Relaxed crystal structures

HfSn2O6 (Pmn21), relaxed in HSE06:
{"group": "Pmn2_1", "cell": {"a": 3.2, "b": 14.353, "c": 4.786}, "sites": [["Hf", "2a", 0, 0.9148, 0], ["Sn", "2a", 0, 0.2531, -0.0024], ["Sn", "2a", 0, 0.5823, -0.0026], ["O", "2a", 0, 0.0202, 0.3041], ["O", "2a", 0, 0.8116, 0.6919], ["O", "2a", 0, 0.3531, 0.3059], ["O", "2a", 0, 0.1505, 0.6982], ["O", "2a", 0, 0.6825, 0.3046], ["O", "2a", 0, 0.4823, 0.6888]]}

Cd2HfO4 (Pbam), relaxed in HSE06:
{"group": "Pbam", "cell": {"a": 5.516, "b": 10.288, "c": 3.216}, "sites": [["Hf", "2a", 0, 0, 0], ["Cd", "4h", 0.0414, 0.3176, 0.5], ["O", "4h", 0.2246, 0.0515, 0.5], ["O", "4g", 0.3363, 0.3157, 0]]}

Hf3Sn7O20 (P2/m), relaxed in HSE06:
{"group": "P2/m", "cell": {"a": 23.906, "b": 3.199, "c": 4.782, "beta": 90.1}, "sites": [["Hf", "1a", 0, 0, 0], ["Hf", "2n", 0.1024, 0.5, 0.4999], ["Sn", "2m", 0.2033, 0, -0.0022], ["Sn", "2n", 0.3022, 0.5, 0.4985], ["Sn", "2m", 0.4011, 0, -0.0009], ["Sn", "1h", 0.5, 0.5, 0.5], ["O", "2m", 0.0632, 0, 0.3031], ["O", "2n", 0.0391, 0.5, 0.8016], ["O", "2n", 0.1644, 0.5, 0.1914], ["O", "2m", 0.1417, 0, 0.6976], ["O", "2m", 0.2634, 0, 0.3062], ["O", "2n", 0.2419, 0.5, 0.8047], ["O", "2n", 0.3624, 0.5, 0.1909], ["O", "2m", 0.3409, 0, 0.6907], ["O", "2m", 0.4614, 0, 0.3074], ["O", "2n", 0.4397, 0.5, 0.8073]]}

HfSn2O6 (Pmma), relaxed in HSE06:
{"group": "Pmma", "cell": {"a": 6.771, "b": 3.199, "c": 20.307}, "sites": [["Hf", "2e", 0.25, 0, 0.084], ["Hf", "2f", 0.25, 0.5, 0.9152], ["Sn", "2e", 0.25, 0, 0.7483], ["Sn", "2f", 0.25, 0.5, 0.2521], ["Sn", "2e", 0.25, 0, 0.4175], ["Sn", "2f", 0.25, 0.5, 0.5828], ["O", "4j", 0.4443, 0.5, 0.0841], ["O", "4j", 0.5559, 0.5, 0.2517], ["O", "4j", 0.4438, 0.5, 0.4174], ["O", "2e", 0.25, 0, 0.1873], ["O", "2e", 0.25, 0, 0.9808], ["O", "2e", 0.25, 0, 0.8495], ["O", "2e", 0.25, 0, 0.647], ["O", "2e", 0.25, 0, 0.3162], ["O", "2e", 0.25, 0, 0.5188]]}

Hf2Sn3O10 (Cmmm), relaxed in HSE06:
{"group": "Cmmm", "cell": {"a": 33.885, "b": 6.779, "c": 3.202}, "sites": [["Sn", "2a", 0, 0, 0], ["Sn", "2c", 0.5, 0, 0.5], ["Sn", "4g", 0.4008, 0, 0], ["Sn", "4h", 0.099, 0, 0.5], ["Hf", "4g", 0.1997, 0, 0], ["Hf", "4h", 0.3008, 0, 0.5], ["O", "4j", 0, 0.1939, 0.5], ["O", "4g", 0.0607, 0, 0], ["O", "8q", 0.0992, 0.3059, 0.5], ["O", "4g", 0.4616, 0, 0], ["O", "4g", 0.3402, 0, 0], ["O", "8q", 0.1997, 0.1943, 0.5], ["O", "4g", 0.1378, 0, 0], ["O", "4g", 0.2615, 0, 0]]}

Hf2Sn3O10 (Pmn21), relaxed in HSE06:
{"group": "Pmn2_1", "cell": {"a": 3.203, "b": 23.947, "c": 4.791}, "sites": [["Hf", "2a", 0, 0.949, -0.0006], ["Hf", "2a", 0, 0.1531, 0], ["Sn", "2a", 0, 0.3522, 0.003], ["Sn", "2a", 0, 0.5493, 0.0032], ["Sn", "2a", 0, 0.7464, 0.0029], ["O", "2a", 0, 0.0119, 0.3007], ["O", "2a", 0, 0.8861, 0.6954], ["O", "2a", 0, 0.2148, 0.3093], ["O", "2a", 0, 0.0901, 0.6969], ["O", "2a", 0, 0.4121, 0.3115], ["O", "2a", 0, 0.2922, 0.6958], ["O", "2a", 0, 0.6092, 0.3116], ["O", "2a", 0, 0.4893, 0.6949], ["O", "2a", 0, 0.8077, 0.3029], ["O", "2a", 0, 0.6865, 0.6945]]}
